Relaxed structures: I41/amd Sn(101) on Pm-3m YAg(111)

7 cells of Sn(101) on 6 of YAg(111), with [3-1-3] along [10-1]; the film is strained by +2.4% and −2.6% in the plane and +0.7% along its normal. The learned potential PET-MAD placed the film on the substrate, for up to three pairs of terminations. DFT then relaxed up to 6 Å on each side of the interface, with the rest of the substrate held and the rest of the film rigid, and the same atoms of each slab alone.

The interface (Ag36Sn70Y36), relaxed in r2SCAN+rVV10:
142
Lattice="-10.2106 0 0 2.5527 -13.264 0 0 0 38.4" pbc="T T F"
Ag -7.657 -10.31 6.934
Ag -2.552 -10.31 6.934
Ag -5.105 -5.889 6.934
Ag 0.001 -5.889 6.934
Ag -7.657 -1.467 6.934
Ag -2.552 -1.467 6.934
Y -5.106 -11.788 7.653
Y -0.001 -11.788 7.653
Y -7.659 -7.367 7.653
Y -2.553 -7.367 7.653
Y -5.106 -2.946 7.653
Y -0.001 -2.946 7.653
Ag -5.109 -8.843 8.695
Ag -0.003 -8.843 8.695
Ag -7.661 -4.421 8.695
Ag -2.556 -4.421 8.695
Ag -5.109 0 8.695
Ag -0.003 0 8.695
Y -7.66 -10.316 9.78
Y -2.555 -10.316 9.78
Y -5.108 -5.894 9.78
Y -0.002 -5.894 9.78
Y -7.66 -1.473 9.78
Y -2.555 -1.473 9.78
Ag -5.11 -11.788 10.72
Ag -0.004 -11.788 10.72
Ag -7.662 -7.367 10.72
Ag -2.557 -7.367 10.72
Ag -5.11 -2.946 10.72
Ag -0.004 -2.946 10.72
Y -5.105 -8.843 11.815
Y 0 -8.843 11.815
Y -7.658 -4.421 11.815
Y -2.553 -4.421 11.815
Y -5.105 0 11.815
Y 0 0 11.815
Ag -7.658 -10.316 12.857
Ag -2.553 -10.316 12.857
Ag -5.105 -5.895 12.857
Ag 0 -5.895 12.857
Ag -7.658 -1.474 12.857
Ag -2.553 -1.474 12.857
Y -7.633 -7.385 13.836
Y -2.583 -7.378 13.826
Y 0.019 -11.862 13.911
Y -5.135 -11.81 13.869
Y -5.061 -2.913 13.867
Y -0.047 -2.877 13.895
Ag -5.128 -8.857 15.138
Ag -0.023 -8.866 15.062
Ag -7.611 -4.447 15.114
Ag -2.572 -4.218 15.128
Ag -5.072 -0.029 15.069
Ag -0.062 -0.065 15.183
Y -0.054 -5.87 15.702
Y -2.518 -10.336 15.883
Y -5.044 -5.882 15.885
Y -7.631 -1.525 15.906
Y -7.717 -10.268 15.952
Y -2.653 -1.401 16.475
Ag -5.141 -11.621 16.768
Ag -2.558 -7.514 16.77
Ag -7.55 -7.328 16.757
Ag -5.234 -3.068 16.919
Ag -0.065 -2.85 16.856
Ag -0.023 -11.593 17.02
Y -5.048 -8.797 18.243
Y -2.905 -13.007 18.301
Y 0.093 -8.085 18.341
Y -2.2 -4.896 18.267
Y -8.458 -4.799 18.293
Y -9.726 -0.013 18.263
Sn -2.07 -10.109 19.007
Sn -5.122 -5.513 19.024
Sn -7.254 -2.078 19.047
Sn -8.133 -10.393 19.176
Sn -3.986 -2.494 19.448
Sn 0.147 -13.064 19.47
Sn -0.904 -2.481 19.754
Sn -7.371 -7.357 19.92
Sn -5.347 -11.222 20.061
Sn -2.926 -7.468 20.305
Sn -0.296 -5.827 20.651
Sn -7.104 -4.322 21.003
Sn -8.839 -0.563 21.128
Sn -2.182 -12.267 21.233
Sn 0.295 -8.985 21.417
Sn -4.461 -1.866 22.314
Sn -6.286 -7.434 22.77
Sn -1.513 -2.565 22.84
Sn -4.491 -11.112 23.032
Sn -7.379 -10.199 23.011
Sn -2.328 -5.474 22.959
Sn 1.803 -12.985 23.132
Sn -2.929 -8.524 23.218
Sn -5.186 -4.654 23.228
Sn -8.891 -3.505 23.24
Sn 1.05 -6.535 23.313
Sn -0.63 -11.098 23.371
Sn -7.138 -0.942 23.405
Sn -2.605 -11.653 25.607
Sn 1.406 -9.758 25.607
Sn -4.793 -7.863 25.607
Sn -0.782 -5.968 25.607
Sn -6.981 -4.073 25.607
Sn -2.97 -2.178 25.607
Sn -9.169 -0.284 25.607
Sn 0.739 -12.682 26.136
Sn -5.46 -10.787 26.136
Sn -1.449 -8.893 26.136
Sn -7.648 -6.998 26.136
Sn -3.637 -5.103 26.136
Sn 0.375 -3.208 26.136
Sn -5.825 -1.313 26.136
Sn -1.1 -12.111 28.603
Sn -7.299 -10.217 28.603
Sn -3.288 -8.322 28.603
Sn 0.724 -6.427 28.603
Sn -5.476 -4.532 28.603
Sn -1.464 -2.637 28.603
Sn -7.664 -0.742 28.603
Sn 2.179 -13.117 28.844
Sn -4.02 -11.222 28.844
Sn -0.009 -9.327 28.844
Sn -6.208 -7.433 28.844
Sn -2.197 -5.538 28.844
Sn -8.396 -3.643 28.844
Sn -4.385 -1.748 28.844
Sn 0.436 -12.577 31.3
Sn -5.763 -10.682 31.3
Sn -1.752 -8.788 31.3
Sn -7.951 -6.893 31.3
Sn -3.94 -4.998 31.3
Sn 0.071 -3.103 31.3
Sn -6.128 -1.208 31.3
Sn -2.494 -11.684 31.5
Sn 1.518 -9.789 31.5
Sn -4.681 -7.894 31.5
Sn -0.67 -5.999 31.5
Sn -6.87 -4.104 31.5
Sn -2.858 -2.209 31.5
Sn -9.057 -0.314 31.5

The strained slab of I41/amd Sn(101) alone (Sn70), relaxed in r2SCAN+rVV10:
70
Lattice="-10.2106 0 0 2.5527 -13.264 0 0 0 25.6" pbc="T T F"
Sn 0.626 -12.548 7.248
Sn -1.564 -8.759 7.25
Sn -7.763 -6.864 7.248
Sn -3.751 -4.968 7.249
Sn 0.261 -3.075 7.25
Sn -5.938 -1.179 7.248
Sn -5.574 -10.653 7.253
Sn -2.249 -11.681 7.396
Sn 1.761 -9.785 7.397
Sn -4.439 -7.89 7.392
Sn -0.428 -5.996 7.393
Sn -6.628 -4.101 7.393
Sn -2.615 -2.206 7.394
Sn -8.814 -0.311 7.391
Sn 2.238 -13.018 9.831
Sn -3.962 -11.123 9.834
Sn 0.046 -9.228 9.834
Sn -6.152 -7.333 9.831
Sn -2.14 -5.438 9.832
Sn -8.34 -3.544 9.833
Sn -4.329 -1.648 9.832
Sn -0.72 -12.117 10.119
Sn -6.92 -10.222 10.121
Sn -2.911 -8.326 10.117
Sn 1.101 -6.432 10.117
Sn -5.098 -4.537 10.117
Sn -1.086 -2.642 10.118
Sn -7.286 -0.748 10.116
Sn -2.607 -11.583 12.533
Sn 1.405 -9.688 12.533
Sn -4.795 -7.793 12.533
Sn -0.783 -5.898 12.533
Sn -6.983 -4.003 12.533
Sn -2.971 -2.108 12.533
Sn -9.171 -0.214 12.533
Sn 0.738 -12.612 13.062
Sn -5.462 -10.717 13.062
Sn -1.45 -8.822 13.062
Sn -7.65 -6.928 13.062
Sn -3.638 -5.033 13.062
Sn 0.373 -3.138 13.062
Sn -5.826 -1.243 13.062
Sn -1.101 -12.041 15.529
Sn -7.301 -10.147 15.529
Sn -3.289 -8.252 15.529
Sn 0.722 -6.357 15.529
Sn -5.477 -4.462 15.529
Sn -1.466 -2.567 15.529
Sn -7.665 -0.672 15.529
Sn 2.178 -13.047 15.771
Sn -4.022 -11.152 15.771
Sn -0.01 -9.257 15.771
Sn -6.21 -7.363 15.771
Sn -2.198 -5.468 15.771
Sn -8.398 -3.573 15.771
Sn -4.386 -1.678 15.771
Sn 0.434 -12.507 18.227
Sn -5.765 -10.613 18.227
Sn -1.754 -8.718 18.227
Sn -7.953 -6.823 18.227
Sn -3.942 -4.928 18.227
Sn 0.07 -3.033 18.227
Sn -6.13 -1.138 18.227
Sn -2.495 -11.614 18.427
Sn 1.516 -9.719 18.427
Sn -4.683 -7.824 18.427
Sn -0.672 -5.929 18.427
Sn -6.871 -4.034 18.427
Sn -2.86 -2.139 18.427
Sn -9.059 -0.244 18.427

The interface (Ag36Sn70Y36), relaxed in r2SCAN+rVV10:
142
Lattice="-10.2106 0 0 2.5527 -13.264 0 0 0 38.4" pbc="T T F"
Y -2.564 -13.261 6.948
Y 2.541 -13.261 6.948
Y -5.117 -8.84 6.948
Y -0.011 -8.84 6.948
Y -7.67 -4.418 6.948
Y -2.564 -4.418 6.948
Ag -7.669 -10.315 7.977
Ag -2.563 -10.315 7.977
Ag -5.116 -5.893 7.977
Ag -0.011 -5.893 7.977
Ag -7.669 -1.472 7.977
Ag -2.563 -1.472 7.977
Y -5.112 -11.791 8.931
Y -0.006 -11.791 8.931
Y -7.664 -7.37 8.931
Y -2.559 -7.37 8.931
Y -5.112 -2.948 8.931
Y -0.006 -2.948 8.931
Ag -2.559 -13.262 9.918
Ag 2.546 -13.262 9.918
Ag -5.112 -8.841 9.918
Ag -0.006 -8.841 9.918
Ag -7.664 -4.419 9.918
Ag -2.559 -4.419 9.918
Y -7.657 -10.317 11.012
Y -2.552 -10.317 11.012
Y -5.105 -5.895 11.012
Y 0.001 -5.895 11.012
Y -7.657 -1.474 11.012
Y -2.552 -1.474 11.012
Ag -5.105 -11.79 12.07
Ag 0 -11.79 12.07
Ag -7.658 -7.369 12.07
Ag -2.553 -7.369 12.07
Ag -5.105 -2.948 12.07
Ag 0 -2.948 12.07
Y -5.105 -8.843 13.112
Y 0 -8.843 13.112
Y -7.658 -4.421 13.112
Y -2.553 -4.421 13.112
Y -5.105 0 13.112
Y 0 0 13.112
Ag -2.548 -1.454 14.105
Ag -7.678 -10.319 14.218
Ag -5.116 -5.895 14.34
Ag 0.004 -5.914 14.305
Ag -2.557 -10.317 14.403
Ag -7.646 -1.492 14.391
Y -5.134 -11.773 15.087
Y -0.011 -11.749 15.145
Y -7.662 -7.394 15.13
Y 0.007 -2.973 15.115
Y -2.557 -7.356 15.152
Y -5.074 -2.959 15.174
Ag -7.532 -4.519 16.04
Ag -5.153 -8.79 16.117
Ag 0.003 -8.812 16.15
Ag -2.661 -13.064 16.172
Ag -2.53 -4.461 16.222
Ag -9.938 -0.187 16.265
Y -2.631 -1.358 17.2
Y -7.585 -10.444 17.45
Y 0.212 -5.683 17.509
Y -5.146 -5.975 17.643
Y -2.803 -10.2 17.657
Y -7.591 -1.928 17.682
Ag -5.13 -12.237 17.946
Ag -7.787 -7.569 18.015
Ag -0.184 -11.691 18.136
Ag -2.398 -7.185 18.099
Ag -0.27 -2.728 18.054
Ag -4.837 -3.05 18.223
Sn -0.138 -8.807 18.979
Sn -5.125 -0.251 19.014
Sn 2.156 -13.166 19.07
Sn -2.437 -4.445 19.09
Sn -4.969 -10.62 20.162
Sn -8.926 -3.471 20.202
Sn -3.908 -7.928 20.279
Sn -6.672 -6.955 20.416
Sn -6.117 -4.098 20.417
Sn -2.393 -1.791 20.466
Sn -1.8 -11.161 20.647
Sn -7.973 -9.732 20.565
Sn -8.105 -0.395 20.599
Sn -0.15 -6.113 20.654
Sn -0.335 -2.672 22.589
Sn -2.213 -8.316 22.722
Sn 0.062 -12.146 22.793
Sn -4.398 -4.541 22.83
Sn -8.363 -6.464 22.927
Sn -6.095 -10.28 22.966
Sn -6.419 -0.803 22.999
Sn -7.294 -13.035 23.108
Sn 0.701 -9.22 23.161
Sn -1.533 -5.369 23.222
Sn -7.681 -3.537 23.22
Sn -3.639 -1.662 23.222
Sn -3.282 -11.149 23.267
Sn -5.459 -7.35 23.255
Sn -1.399 -11.689 25.558
Sn -7.598 -9.794 25.558
Sn -3.587 -7.899 25.558
Sn 0.425 -6.005 25.558
Sn -5.775 -4.11 25.558
Sn -1.763 -2.215 25.558
Sn -7.963 -0.32 25.558
Sn 1.456 -12.555 26.087
Sn -4.743 -10.66 26.087
Sn -0.732 -8.765 26.087
Sn -6.931 -6.87 26.087
Sn -2.92 -4.975 26.087
Sn -9.119 -3.08 26.087
Sn -5.108 -1.185 26.087
Sn -6.916 -13.125 28.554
Sn -2.904 -11.23 28.554
Sn 1.107 -9.335 28.554
Sn -5.092 -7.441 28.554
Sn -1.081 -5.546 28.554
Sn -7.28 -3.651 28.554
Sn -3.269 -1.756 28.554
Sn 0.016 -12.12 28.796
Sn -6.183 -10.225 28.796
Sn -2.172 -8.33 28.796
Sn -8.371 -6.435 28.796
Sn -4.36 -4.54 28.796
Sn -0.349 -2.646 28.796
Sn -6.548 -0.751 28.796
Sn 1.76 -12.659 31.252
Sn -4.44 -10.765 31.252
Sn -0.429 -8.87 31.252
Sn -6.628 -6.975 31.252
Sn -2.616 -5.08 31.252
Sn -8.816 -3.185 31.252
Sn -4.804 -1.29 31.252
Sn -1.511 -11.658 31.452
Sn -7.71 -9.764 31.452
Sn -3.698 -7.869 31.452
Sn 0.313 -5.974 31.452
Sn -5.886 -4.079 31.452
Sn -1.875 -2.184 31.452
Sn -8.075 -0.289 31.452
